Relaxed point defects in AgTaWO6 (R3)

Each is one defect in a periodic cell, named by the atoms that it adds and removes. Nearby atoms may have rearranged, and its site needn't be the most stable one. Unless it was free, the lattice is the bulk crystal's, which may come from another functional.

O in place of one W atom (Ag6O37Ta6W5, charge -4, atomic moments summing to 1.8 μB), loosely relaxed in r2SCAN:
54
Lattice="5.4438 -6.286 -4.5202 -2.7219 7.8575 -4.5202 5.4438 6.286 4.5202" pbc="T T T"
O 3.808 2.418 -7.158
O 1.385 2.652 -6.68
O 4.699 1.624 -6.438
Ta 2.764 1.45 -5.654
Ta 0.059 6.305 -5.632
Ta 5.389 6.336 -5.6
Ag 5.505 3.281 -5.148
Ag 0.054 3.144 -4.565
O 3.223 3.182 -4.551
O 1.285 5.112 -4.636
Ag 2.744 -1.575 -4.482
O 5.855 -1.534 -4.456
O 6.677 0.944 -4.501
O 1.252 1.067 -4.517
O 6.696 5.244 -4.511
O 3.906 5.873 -4.463
O 0.277 7.677 -4.495
O 3.907 0.413 -4.383
W 8.227 4.617 -3.472
W 2.783 4.66 -3.419
W 5.466 0.091 -3.274
W 5.472 9.375 -3.312
O 5.176 1.668 -2.409
O 1.542 3.811 -2.359
O 7.003 3.759 -2.364
O 2.401 6.289 -2.396
O 4.251 8.37 -2.363
O 7.865 -2.86 -2.287
O 1.485 -0.504 -2.326
O -1.23 4.337 -2.312
O 4.219 4.254 -2.308
O 7.946 6.315 -2.341
O 4.323 -1 -2.25
O 6.903 -0.35 -2.163
O 1.713 9.054 -1.99
Ta 2.677 7.73 -1.178
Ta -0.042 3.203 -1.061
Ta 5.531 3.238 -1.075
O 1.146 2.039 -0.362
Ag 0.235 0.025 -0.081
O 6.705 2.023 -0.095
O 4.056 2.687 -0.076
O 4.036 6.683 -0.067
O 3.872 11.952 -0.135
O 8.685 0.135 0.017
O 9.334 2.672 -0.028
O 5.863 4.794 -0.029
Ag 2.526 4.043 0.12
O 3.163 9.352 0.13
Ag 4.948 0.592 0.296
W 5.415 6.37 1.186
O 5.115 7.984 2.032
O 7.871 3.135 2.074
O 4.291 5.411 2.273

O in place of one W atom (Ag6O37Ta6W5, charge -6), loosely relaxed in r2SCAN:
54
Lattice="5.4438 -6.286 -4.5202 -2.7219 7.8575 -4.5202 5.4438 6.286 4.5202" pbc="T T T"
O 4.206 1.348 -7.079
O 1.539 2.565 -6.884
O 4.26 2.658 -6.431
Ta 2.807 1.536 -5.689
Ta 5.461 6.224 -5.66
Ta -0.015 6.32 -5.619
Ag 5.588 3.211 -4.704
Ag 0.084 3.172 -4.584
O 3.891 5.765 -4.568
Ag 2.758 -1.559 -4.485
O 5.764 -1.512 -4.467
O 3.937 0.523 -4.48
O 6.682 0.968 -4.513
O 1.229 5.222 -4.511
O 6.711 5.232 -4.529
O 2.882 3.156 -4.428
W 2.767 4.722 -3.398
W 5.478 9.394 -3.404
W 5.485 0.028 -3.282
W 8.209 4.66 -3.314
O 4.321 4.237 -2.455
O 7.931 -2.814 -2.439
O 1.511 -0.577 -2.406
O 5.155 1.605 -2.388
O 7.02 3.566 -2.433
O 4.285 -1.024 -2.325
O -1.208 4.286 -2.305
O 2.524 6.29 -2.334
O 4.332 8.399 -2.292
O 6.898 -0.385 -2.187
O 1.585 3.834 -2.203
O 7.761 6.115 -2.229
O 1.64 8.989 -2.13
Ta 2.69 7.905 -1.165
Ta 5.418 3.197 -1.089
Ta 0.1 3.145 -1.015
O 3.014 -0.05 -0.177
O 3.921 2.756 -0.232
Ag 0.124 -0.009 -0.061
O 1.058 2.016 -0.053
O 9.302 2.674 -0.085
O 5.85 4.769 -0.07
O 6.628 7.328 -0.064
O 3.87 11.963 -0.074
O 8.557 0.116 -0.036
O 6.679 2.06 -0.011
O 3.992 6.651 0.005
Ag 2.702 4.612 0.062
O 3.189 9.368 0.076
Ag 5.031 0.482 0.241
W 5.45 6.376 1.123
O 5.24 7.974 2.069
O 7.982 3.078 2.16
O 4.348 5.432 2.314

O in place of one W atom (Ag6O37Ta6W5, charge +1, atomic moments summing to 0.9 μB), loosely relaxed in r2SCAN:
54
Lattice="5.4438 -6.286 -4.5202 -2.7219 7.8575 -4.5202 5.4438 6.286 4.5202" pbc="T T T"
O 3.735 1.951 -7.071
O 1.238 2.585 -6.626
Ta 0.225 6.183 -5.604
Ta 2.756 1.561 -5.534
Ta 5.433 6.4 -5.51
O 5.825 -1.598 -4.557
O 3.995 0.429 -4.574
O 6.63 1.007 -4.647
O 1.287 4.955 -4.628
O 6.671 5.208 -4.605
O 3.911 5.738 -4.573
Ag 2.707 -1.54 -4.455
O 3.103 3.108 -4.486
O -1.524 5.856 -4.485
Ag 5.382 3.099 -4.409
O 0.622 7.538 -4.424
W 5.507 0.009 -3.37
W 8.113 4.784 -3.377
W 2.739 4.772 -3.299
W 5.423 9.398 -3.254
O 6.941 3.634 -2.456
O 2.414 6.355 -2.455
O 4.243 -1.039 -2.382
O 5.275 1.528 -2.435
O -1.315 4.175 -2.365
O 4.045 8.437 -2.45
O 6.926 -0.602 -2.346
O 1.551 3.798 -2.25
O 4.223 4.26 -2.294
O 7.752 6.142 -2.284
O 1.646 9.627 -2.203
O 0.335 9.766 -2.16
O 1.405 -0.403 -2.011
Ta -0.186 3.163 -1.087
Ta 5.555 3.279 -1.113
Ta 2.834 7.761 -0.974
O 4.004 2.464 -0.294
O 1.028 1.986 -0.213
O 6.642 2.023 -0.104
O 3.971 6.67 -0.059
O 3.089 9.413 -0.057
Ag 0.92 0.062 0.032
O 8.515 0.061 0.036
O 9.239 2.622 -0.01
Ag 2.477 3.813 -0.041
O 6.639 7.202 0.035
Ag 5.409 9.376 0.044
O 5.819 4.705 0.096
Ag 5.066 0.673 0.168
W 5.456 6.311 1.289
O 7.793 3.142 2.112
O 2.619 3.222 2.075
O 5.098 7.918 2.065
O 4.217 5.386 2.246

O in place of one W atom (Ag6O37Ta6W5, charge +3, atomic moments summing to 0.9 μB), loosely relaxed in r2SCAN:
54
Lattice="5.4438 -6.286 -4.5202 -2.7219 7.8575 -4.5202 5.4438 6.286 4.5202" pbc="T T T"
O 1.508 2.635 -6.894
O 5.109 2.302 -6.103
Ta 0.127 6.082 -5.775
Ta 5.377 6.242 -5.63
Ta 2.633 1.47 -5.51
O 3.758 5.754 -4.65
O 3.931 0.428 -4.553
O 6.688 0.845 -4.648
O 6.53 5.102 -4.555
Ag 2.814 -1.551 -4.48
O 2.952 3.081 -4.483
O 1.178 5.034 -4.506
O 0.155 7.59 -4.477
O 5.728 7.861 -4.497
O 5.737 -1.682 -4.367
Ag 0.046 3.098 -4.445
Ag 5.117 3.402 -4.364
Ag -1.957 7.717 -4.398
W 8.176 4.715 -3.371
W 5.481 9.251 -3.368
W 5.582 0.124 -3.336
W 2.721 4.857 -3.323
O 7.901 -2.66 -2.612
O 5.276 1.764 -2.583
O 8.101 6.511 -2.606
O 0.278 9.172 -2.583
O 4.301 4.293 -2.502
O 1.675 8.996 -2.521
O 1.552 -0.527 -2.356
O -1.245 4.237 -2.421
O 2.489 6.398 -2.418
O 6.925 -0.311 -2.245
O 7.019 3.982 -2.18
O 4.267 8.49 -2.209
O 4.35 -0.795 -2.042
O 1.639 3.855 -2.006
Ta -0.217 2.996 -1.067
Ta 5.482 3.2 -1.035
Ta 2.858 7.767 -0.963
O 3.806 2.763 -0.357
O 9.022 2.577 -0.264
O 6.583 7.192 -0.16
O 3.842 11.978 -0.233
Ag 4.73 0.47 -0.053
O 6.433 1.851 -0.064
Ag 2.219 3.868 -0.028
O 3.964 6.699 0.033
O 2.911 9.425 0.041
O 0.7 1.846 0.057
O 5.734 4.7 0.108
W 5.452 6.199 1.301
O 7.946 3.162 1.966
O 5.283 7.963 1.994
O 4.348 5.44 2.459

O in place of one W atom (Ag6O37Ta6W5, charge -1, atomic moments summing to 0.9 μB), loosely relaxed in r2SCAN:
54
Lattice="5.4438 -6.286 -4.5202 -2.7219 7.8575 -4.5202 5.4438 6.286 4.5202" pbc="T T T"
O 1.528 2.622 -6.885
O 4.56 1.675 -6.742
Ta 0.095 6.143 -5.677
Ta 5.393 6.263 -5.622
Ta 2.702 1.556 -5.491
O 6.619 0.993 -4.581
O 3.079 3.157 -4.565
O 3.831 5.781 -4.599
Ag 2.729 -1.556 -4.531
O 5.77 -1.521 -4.523
O 3.863 0.456 -4.453
O 1.213 5.082 -4.537
O 6.627 5.247 -4.518
Ag -2.06 7.874 -4.39
Ag 5.461 3.255 -4.324
W 8.176 4.785 -3.376
W 5.482 9.315 -3.356
W 5.492 0.034 -3.287
W 2.767 4.79 -3.31
O 7.959 -2.714 -2.507
O 5.188 1.654 -2.45
O -1.223 4.232 -2.463
O 1.539 -0.537 -2.421
O 4.268 4.264 -2.394
O 2.496 6.35 -2.4
O 8.002 6.361 -2.414
O 4.34 -1.017 -2.267
O 7.02 3.814 -2.305
O 4.225 8.464 -2.279
O 1.314 8.714 -2.313
O 6.914 -0.34 -2.24
O 1.613 3.811 -2.204
O 0.007 9.018 -2.027
Ta -0.122 3.116 -1.064
Ta 5.496 3.196 -1.049
Ta 2.775 7.77 -0.968
O 2.97 -0.133 -0.168
O 3.931 2.671 -0.225
O 9.151 2.65 -0.185
O 3.849 12.009 -0.186
O 6.576 7.332 -0.118
O 8.511 0.1 -0.023
O 0.878 2.039 0.008
O 6.575 1.974 -0.027
Ag 2.41 4.006 -0.016
O 5.746 4.775 0
O 3.909 6.692 0.028
O 2.956 9.439 -0.039
Ag 5.399 9.42 -0.021
Ag 4.903 0.52 0.07
W 5.465 6.272 1.262
O 7.929 3.144 2.026
O 5.256 7.96 2.041
O 4.346 5.452 2.387

O in place of one W atom (Ag6O37Ta6W5, charge -3, atomic moments summing to 2.8 μB), loosely relaxed in r2SCAN:
54
Lattice="5.4438 -6.286 -4.5202 -2.7219 7.8575 -4.5202 5.4438 6.286 4.5202" pbc="T T T"
O 3.867 2.339 -7.169
O 1.428 2.672 -6.699
O 4.677 1.449 -6.469
Ta 2.747 1.421 -5.658
Ta 0.088 6.237 -5.622
Ta 5.37 6.361 -5.584
Ag 5.569 3.255 -5.289
Ag 0.019 3.138 -4.55
O 3.261 3.184 -4.588
O 1.285 5.088 -4.626
Ag 2.739 -1.563 -4.456
O 5.842 -1.483 -4.491
O 1.239 1.093 -4.507
O 6.615 1.063 -4.503
O 6.685 5.287 -4.496
O 3.88 5.914 -4.461
O 0.344 7.677 -4.504
O 3.878 0.434 -4.332
W 8.179 4.621 -3.489
W 2.827 4.604 -3.422
W 5.442 0.122 -3.26
W 5.483 9.352 -3.294
O 7.011 3.726 -2.362
O 1.585 3.777 -2.363
O -1.232 4.32 -2.363
O 4.281 4.25 -2.354
O 1.475 -0.491 -2.297
O 5.16 1.64 -2.317
O 2.416 6.233 -2.344
O 7.896 6.284 -2.313
O 4.297 8.346 -2.322
O 7.881 -2.899 -2.242
O 4.34 -1.013 -2.234
O 6.924 -0.361 -2.215
O 1.748 8.979 -2.164
Ta 2.683 7.67 -1.179
Ta -0.099 3.248 -1.069
Ta 5.538 3.274 -1.04
O 1.088 2.088 -0.31
Ag 0.449 0.058 -0.093
O 4.018 2.791 -0.098
O 3.873 12 -0.114
O 8.681 0.159 0.003
O 6.641 1.998 -0.024
O 9.287 2.703 -0.044
O 5.88 4.831 -0.021
O 4.012 6.707 -0.042
O 3.098 9.401 0.046
Ag 4.925 0.621 0.249
Ag 2.455 4.051 0.176
W 5.416 6.378 1.221
O 7.878 3.139 2.091
O 5.111 7.988 2.058
O 4.279 5.406 2.272

O in place of one W atom (Ag6O37Ta6W5, charge -5, atomic moments summing to 0.9 μB), loosely relaxed in r2SCAN:
54
Lattice="5.4438 -6.286 -4.5202 -2.7219 7.8575 -4.5202 5.4438 6.286 4.5202" pbc="T T T"
O 3.834 2.438 -7.15
O 1.393 2.668 -6.672
O 4.677 1.646 -6.403
Ta 2.726 1.471 -5.675
Ta 5.364 6.31 -5.63
Ag 5.571 3.248 -5.003
Ag 0.043 3.153 -4.573
O 3.21 3.197 -4.572
O 1.288 5.133 -4.632
O 3.934 -3.6 -4.528
Ag 2.729 -1.591 -4.499
O 5.811 -1.467 -4.509
O 6.657 1.015 -4.5
O 1.23 1.076 -4.513
O 6.695 5.267 -4.499
O 0.265 7.682 -4.493
O 3.877 0.44 -4.37
O 3.873 5.93 -4.44
W 8.213 4.603 -3.476
W 2.79 4.643 -3.434
W 5.442 0.089 -3.316
W 5.46 9.374 -3.336
O 5.194 1.654 -2.395
O 1.538 3.763 -2.407
O 7.008 3.763 -2.366
O 4.241 4.243 -2.353
O 4.318 -0.994 -2.263
O 1.477 -0.507 -2.321
O -1.243 4.328 -2.325
O 2.382 6.231 -2.328
O 7.936 6.334 -2.335
O 4.292 8.327 -2.346
O 7.82 -2.953 -2.186
O 6.915 -0.379 -2.205
O 1.723 9.01 -2.122
Ta 2.656 7.752 -1.232
Ta 2.769 -1.537 -1.107
Ta 0.001 3.204 -1.06
Ta 5.473 3.201 -1.041
O 1.175 2.086 -0.304
Ag 0.248 0.067 -0.065
O 6.746 2.033 -0.079
O 4.041 2.681 -0.107
O 3.864 11.969 -0.126
O 8.718 0.136 0.026
O 5.85 4.795 -0.014
O 4.017 6.687 -0.039
O 3.148 9.366 0.079
Ag 5.096 0.358 0.199
Ag 2.595 4.267 0.159
W 5.396 6.356 1.176
O 7.871 3.122 2.089
O 5.116 7.958 2.074
O 4.272 5.377 2.265

Ag in place of one O atom (Ag7O35Ta6W6, charge +1), loosely relaxed in r2SCAN:
54
Lattice="5.4438 -6.286 -4.5202 -2.7219 7.8575 -4.5202 5.4438 6.286 4.5202" pbc="T T T"
O 1.467 2.446 -6.889
O 4.27 2.095 -6.823
O 5.312 4.618 -6.791
Ta 2.745 1.639 -5.661
O 5.702 -1.525 -4.576
O 3.06 3.194 -4.643
O 3.975 5.668 -4.636
Ag 2.697 -1.561 -4.457
O 1.199 1.091 -4.468
O 6.598 1.053 -4.5
Ag 5.445 3.162 -4.52
O 6.702 5.27 -4.467
O -1.529 5.765 -4.484
Ag 8.129 7.867 -4.506
O 3.932 0.547 -4.414
O 1.265 5.31 -4.374
Ag 0.119 3.249 -4.283
W 2.797 4.915 -3.466
W 8.07 4.732 -3.35
W -0.057 9.44 -3.372
W 5.361 -0.012 -3.306
W 5.325 9.371 -3.259
O 1.519 -0.61 -2.358
O 6.962 -0.645 -2.41
O 4.306 4.114 -2.395
O 1.5 8.779 -2.372
O 4.274 -1.044 -2.252
Ag 2.198 2.516 -2.272
O 7.012 3.664 -2.289
O -1.202 4.095 -2.339
O 4.22 8.333 -2.257
O 5.26 1.471 -2.213
O 2.548 6.156 -2.166
O 7.983 6.166 -2.208
O 5.279 10.859 -2.149
Ta 8.243 -1.469 -1.228
Ta 2.597 -1.518 -1.107
Ta 5.42 3.203 -1.084
Ta -0.223 3.19 -1.015
Ta 2.599 7.94 -1.045
Ag 2.614 4.661 -0.206
O 8.394 0.035 -0.054
O 3.022 0.063 -0.082
O 3.89 2.62 -0.061
Ag 5.44 0.03 -0.002
O 5.756 4.78 -0.047
O 3.068 9.477 -0.031
O 1.214 2.099 0.078
O 6.658 2.137 0.129
O 9.297 2.555 0.051
O 3.936 6.814 0.066
W 5.39 6.359 1.079
O 4.302 5.238 2.205
O 5.24 7.743 2.316

Ag in place of one O atom (Ag7O35Ta6W6, charge +3), loosely relaxed in r2SCAN:
54
Lattice="5.4438 -6.286 -4.5202 -2.7219 7.8575 -4.5202 5.4438 6.286 4.5202" pbc="T T T"
O 4.107 -2.135 -6.762
O 4.201 2.193 -6.78
O 1.509 2.56 -6.787
Ag 2.606 4.746 -6.55
Ta 5.505 6.203 -5.663
Ta 2.728 1.415 -5.584
O 5.746 -1.544 -4.458
O 6.575 1.018 -4.502
Ag 5.395 3.138 -4.536
O 2.965 3.23 -4.503
Ag 0.171 3.536 -4.493
O 6.657 5.232 -4.494
O 3.827 5.693 -4.539
O 0.308 7.806 -4.454
Ag 2.708 7.826 -4.47
Ag 8.126 7.829 -4.484
O 3.941 -3.685 -4.438
Ag 2.706 -1.6 -4.435
O 3.915 0.501 -4.417
O 5.677 7.857 -4.425
W -0.076 9.344 -3.43
W 8.123 4.601 -3.332
W 5.453 9.268 -3.267
W 5.446 0.091 -3.199
W 2.908 4.632 -3.201
O 1.374 3.866 -2.476
O 2.463 6.3 -2.379
O 7.875 -3.162 -2.322
O 1.39 -0.457 -2.329
O 6.9 3.747 -2.258
O 7.917 6.262 -2.279
O 1.409 8.894 -2.275
O 4.216 -0.975 -2.195
O 6.874 -0.547 -2.236
O 5.22 1.599 -2.229
O 4.238 8.459 -2.179
O 4.188 4.138 -2.123
O 5.34 10.95 -2.081
Ta 2.441 -1.453 -1.248
Ta 2.553 7.872 -1.156
Ta -0.084 3.239 -1.009
Ta 5.519 3.166 -0.844
O 1.246 2.078 -0.051
O 3.841 6.774 -0.014
O 6.541 7.356 -0.011
O 2.978 9.439 0.033
O 3.908 12.015 0.034
O 3.928 2.547 0.058
Ag 2.664 4.671 0.061
O 5.729 4.784 0.081
O 6.724 2.122 0.159
W 5.264 6.491 1.091
O 5.125 7.913 2.184
O 4.183 5.38 2.275

Ag in place of one O atom (Ag7O35Ta6W6, charge +2, atomic moments summing to 0.8 μB), loosely relaxed in r2SCAN:
54
Lattice="5.4438 -6.286 -4.5202 -2.7219 7.8575 -4.5202 5.4438 6.286 4.5202" pbc="T T T"
O 1.466 2.47 -6.88
O 4.249 2.183 -6.802
O 5.327 4.666 -6.78
Ta 2.766 1.608 -5.67
Ta -0.106 6.336 -5.603
O 5.704 -1.524 -4.607
O 3.937 5.76 -4.642
Ag 5.448 -6.247 -4.506
O 1.195 1.076 -4.521
O 6.58 1.051 -4.514
O 2.98 3.18 -4.549
Ag 5.425 3.163 -4.504
O 6.678 5.288 -4.451
O 3.929 0.556 -4.409
O 1.25 5.275 -4.375
Ag 0.121 3.238 -4.261
W 2.854 4.915 -3.504
W 8.088 4.733 -3.366
W 5.381 -0.054 -3.32
W -0.016 9.483 -3.347
W 5.332 9.357 -3.207
O 1.547 -0.616 -2.387
O 6.979 -0.637 -2.419
O -1.217 4.067 -2.356
O 4.178 4.056 -2.379
O 1.488 8.783 -2.384
Ag 2.409 2.147 -2.262
O 6.967 3.712 -2.283
O 4.213 8.316 -2.251
O 4.283 -1.049 -2.248
O 5.259 1.467 -2.228
O 2.535 6.141 -2.176
O 8.012 6.195 -2.219
O 5.248 10.853 -2.142
Ta 8.291 -1.423 -1.226
Ta 5.467 3.137 -1.073
Ta -0.254 3.128 -0.988
Ta 2.592 7.907 -1.033
Ag 2.606 4.641 -0.234
O 2.975 0.071 -0.073
O 8.404 0.075 -0.051
O 3.889 2.62 -0.058
O 5.694 4.789 -0.064
Ag 5.404 0.048 -0.004
O 1.233 2.165 0.034
Ag 8.118 4.742 0.04
O 3.008 9.478 -0.039
O 3.891 12.048 0.02
O 6.633 2.141 0.135
O 9.245 2.609 0.062
O 3.932 6.844 0.098
W 5.429 6.344 1.042
O 4.346 5.303 2.243
O 5.352 7.819 2.28

Ag in place of one O atom (Ag7O35Ta6W6, charge +4, atomic moments summing to 0.9 μB), loosely relaxed in r2SCAN:
54
Lattice="5.4438 -6.286 -4.5202 -2.7219 7.8575 -4.5202 5.4438 6.286 4.5202" pbc="T T T"
O 4.103 -2.135 -6.766
O 4.23 2.188 -6.763
O 1.535 2.569 -6.809
Ag 2.627 4.752 -6.454
Ta 2.781 1.425 -5.622
O 3.62 5.726 -4.667
O 6.563 1 -4.524
Ag 5.398 3.152 -4.515
O 2.954 3.292 -4.534
Ag 0.117 3.51 -4.489
O 6.625 5.223 -4.476
O 0.307 7.811 -4.451
Ag 2.737 7.786 -4.464
Ag 8.113 7.835 -4.493
Ag 2.719 -1.602 -4.419
O 5.72 -1.561 -4.441
O 3.899 0.508 -4.395
O 5.624 7.819 -4.401
W 8.12 4.618 -3.323
W 5.444 9.251 -3.251
W 5.461 0.09 -3.198
W 2.863 4.625 -3.155
O 1.373 3.844 -2.45
O 2.494 6.32 -2.441
O 7.866 -3.157 -2.323
O 6.907 -0.525 -2.261
O 1.41 -0.443 -2.343
O 7.922 6.268 -2.276
O 1.432 8.898 -2.282
O 5.231 1.594 -2.227
O 6.906 3.751 -2.243
O 4.261 -1.011 -2.149
O 4.196 4.146 -2.128
O 4.25 8.462 -2.134
O 5.348 10.949 -2.087
Ta 2.44 -1.458 -1.257
Ta 8.298 -1.628 -1.199
Ta 2.554 7.912 -1.127
Ta -0.117 3.218 -0.988
Ta 5.537 3.17 -0.844
O 1.232 2.068 -0.032
O 3.927 2.545 0.046
O 3.844 6.742 -0.013
O 6.544 7.394 -0.036
O 2.967 9.432 0.045
O 3.896 12.008 0.027
O 9.363 2.578 0.086
Ag 2.656 4.67 0.054
O 5.744 4.787 0.081
O 6.706 2.095 0.176
W 5.31 6.525 1.037
W 2.662 1.494 1.07
O 5.129 7.91 2.179
O 4.228 5.357 2.286

Ag in place of one Ta atom (Ag7O36Ta5W6, charge -4), loosely relaxed in r2SCAN:
54
Lattice="5.4438 -6.286 -4.5202 -2.7219 7.8575 -4.5202 5.4438 6.286 4.5202" pbc="T T T"
Ag 2.74 1.55 -8.937
O 1.544 2.814 -7.02
O 4.397 2.016 -6.928
Ta 0.019 6.296 -5.572
Ta 5.444 6.32 -5.59
Ag 2.673 1.544 -5.504
O 6.593 1.036 -4.567
Ag 5.462 3.068 -4.601
O 6.621 5.115 -4.608
O 5.831 -1.607 -4.482
Ag 0.006 3.211 -4.537
O 1.208 5.212 -4.501
O 3.905 5.831 -4.505
Ag 2.761 7.878 -4.495
O 4.02 0.172 -4.44
O 3.244 3.365 -4.421
W 5.405 -0.015 -3.329
W 2.753 4.683 -3.333
W 8.141 4.687 -3.342
W 0.011 9.399 -3.272
W 5.468 9.459 -3.301
O 7.776 6.233 -2.578
O 5.18 1.597 -2.363
O 2.476 6.37 -2.361
O 1.551 8.939 -2.357
O 7.874 -3.172 -2.333
O 6.972 -0.569 -2.324
O 1.534 -0.517 -2.323
O 1.494 3.731 -2.303
O 6.947 3.693 -2.314
O -1.248 4.169 -2.345
O 4.347 -1.022 -2.16
O 4.18 4.285 -2.18
O 4.312 8.466 -2.234
Ta 5.412 3.127 -1.055
Ta -0.004 3.122 -1.037
Ta 2.732 7.782 -1.045
O 3.06 0.053 -0.075
O 3.884 2.598 -0.083
O 9.271 2.712 -0.093
Ag 8.064 4.746 -0.105
O 3.032 9.422 -0.057
O 3.925 11.991 -0.074
O 8.461 0.053 -0.004
O 1.211 2.06 -0.001
O 6.639 2.075 -0.034
O 5.745 4.718 0.047
Ag 2.717 4.672 0.063
O 3.832 6.714 0.071
O 6.258 7.399 0.05
W 5.477 6.297 1.222
O 7.888 3.215 2.131
O 4.234 5.258 2.281
O 5.135 7.777 2.349

Ag in place of one Ta atom (Ag7O36Ta5W6, charge -3, atomic moments summing to 1 μB), loosely relaxed in r2SCAN:
54
Lattice="5.4438 -6.286 -4.5202 -2.7219 7.8575 -4.5202 5.4438 6.286 4.5202" pbc="T T T"
Ag 2.725 1.564 -8.938
O 1.53 2.817 -7.042
O 4.388 2.077 -6.879
Ag 2.694 1.558 -5.571
Ta 0.022 6.3 -5.555
Ta 5.452 6.347 -5.597
O 6.582 1.033 -4.581
Ag 5.449 3.113 -4.561
O 6.649 5.186 -4.557
O 5.822 -1.599 -4.493
O 1.205 5.193 -4.51
O 3.907 5.75 -4.543
Ag 2.765 7.843 -4.501
O 3.98 0.182 -4.413
O 3.146 3.221 -4.429
W 5.388 -0.028 -3.339
W 2.755 4.66 -3.347
W 8.144 4.707 -3.328
W 0.025 9.419 -3.276
W 5.44 9.481 -3.292
O 5.201 1.585 -2.372
O -1.243 4.154 -2.365
O 7.851 6.237 -2.423
O 2.5 6.317 -2.364
O 1.559 8.913 -2.375
O 7.93 -3.163 -2.331
O 6.964 -0.574 -2.333
O 1.525 -0.528 -2.329
O 6.946 3.718 -2.307
O 1.5 3.751 -2.298
O 4.192 4.235 -2.249
O 4.297 8.475 -2.234
O 4.349 -1.024 -2.146
Ta 5.42 3.115 -1.066
Ta -0.008 3.116 -1.041
Ta 2.717 7.79 -1.045
O 3.043 0.048 -0.058
O 3.882 2.606 -0.087
O 9.268 2.695 -0.106
Ag 8.068 4.72 -0.074
O 8.43 0.049 0.002
O 1.21 2.072 0.017
O 6.624 2.063 -0.039
Ag 2.73 4.693 0.043
O 5.724 4.728 0.026
O 6.339 7.405 0.027
O 3 9.433 -0.038
Ag 5.416 9.476 -0.004
O 3.912 12.025 -0.049
O 3.858 6.745 0.056
W 5.502 6.304 1.2
O 7.871 3.221 2.133
O 4.248 5.297 2.273
O 5.167 7.792 2.316

Ag in place of one W atom (Ag7O36Ta6W5, charge -5), loosely relaxed in r2SCAN:
54
Lattice="5.4438 -6.286 -4.5202 -2.7219 7.8575 -4.5202 5.4438 6.286 4.5202" pbc="T T T"
O 1.566 2.633 -6.864
O 4.208 1.712 -6.726
Ta 2.807 1.564 -5.599
Ta -0.023 6.26 -5.576
Ta 5.439 6.257 -5.619
Ag 5.444 3.146 -4.873
O 6.653 5.167 -4.563
O 5.757 -1.511 -4.502
O 6.563 1.048 -4.542
Ag 0.034 3.142 -4.519
O 3.053 3.18 -4.535
O 1.219 5.119 -4.532
O 3.863 5.861 -4.475
Ag -2.636 7.775 -4.459
O 3.841 0.448 -4.389
Ag 2.707 7.953 -4.398
W 5.417 0.014 -3.258
W 2.76 4.732 -3.321
W 8.137 4.687 -3.289
Ag 0.014 9.441 -3.286
W 5.482 9.363 -3.303
O 6.95 3.636 -2.376
O 4.272 4.21 -2.429
O 7.635 -2.815 -2.325
O 4.286 -1.082 -2.316
O 1.464 -0.556 -2.309
O 5.116 1.585 -2.335
O 1.545 3.749 -2.273
O -1.271 4.275 -2.299
O 2.464 6.235 -2.264
O 7.752 6.201 -2.293
O 1.9 8.961 -2.262
O 6.891 -0.362 -2.232
O 4.403 8.364 -2.201
Ta 5.439 3.148 -1.026
Ta -0.003 3.154 -1.028
Ta 2.676 7.876 -1.043
O 3.851 2.854 -0.237
O 3.238 -0.152 -0.13
O 0.968 1.935 -0.134
O 9.263 2.681 -0.072
O 8.5 0.103 -0.003
Ag 8.143 4.694 0.05
O 5.822 4.76 -0.02
O 3.955 6.66 0.015
O 6.563 7.315 -0.024
O 3.859 11.985 -0.035
O 6.635 2.061 0.052
Ag 2.642 4.701 0.087
O 3.113 9.378 0.126
W 5.437 6.35 1.167
O 5.151 7.932 2.096
O 7.944 3.091 2.165
O 4.269 5.367 2.299

Ag in place of one W atom (Ag7O36Ta6W5, charge -4, atomic moments summing to 1 μB), loosely relaxed in r2SCAN:
54
Lattice="5.4438 -6.286 -4.5202 -2.7219 7.8575 -4.5202 5.4438 6.286 4.5202" pbc="T T T"
O 1.557 2.628 -6.867
O 4.275 1.995 -6.667
Ta 2.823 1.569 -5.632
Ta 5.439 6.238 -5.64
Ta -0.025 6.269 -5.587
Ag 5.463 3.147 -4.752
O 0.453 7.73 -4.596
O 5.777 -1.548 -4.466
O 3.909 0.455 -4.461
O 6.61 1.011 -4.523
Ag 0.046 3.15 -4.543
O 2.998 3.155 -4.497
O 1.232 5.154 -4.536
O 6.668 5.196 -4.535
O 3.882 5.804 -4.491
Ag 2.699 7.915 -4.387
W 5.431 0.02 -3.271
W 2.746 4.717 -3.326
W 8.143 4.673 -3.305
W 5.485 9.373 -3.32
O 4.244 4.176 -2.391
O 7.754 -2.941 -2.309
O 4.255 -1.033 -2.316
O 1.455 -0.552 -2.308
O 5.153 1.584 -2.345
O 6.948 3.692 -2.323
O 1.519 3.77 -2.259
O -1.278 4.266 -2.286
O 2.481 6.245 -2.284
O 7.854 6.255 -2.329
O 6.885 -0.433 -2.227
O 4.386 8.389 -2.199
O 1.841 8.97 -2.225
Ta 2.687 7.879 -1.073
Ta 5.425 3.149 -1.007
Ta -0.027 3.177 -1.037
O 0.888 1.881 -0.19
O 3.839 2.764 -0.175
O 9.228 2.682 -0.072
O 8.47 0.076 0.008
O 6.616 2.047 0.045
O 5.791 4.734 -0.005
O 3.976 6.653 -0.005
O 6.617 7.29 -0.035
O 3.884 11.967 -0.042
Ag 2.749 14.017 0.021
Ag 2.675 4.705 0.061
Ag 8.127 4.724 0.059
O 3.099 9.383 0.138
Ag 2.704 1.586 1.105
W 5.434 6.378 1.162
O 5.137 7.958 2.044
O 7.936 3.093 2.178
O 4.262 5.384 2.301
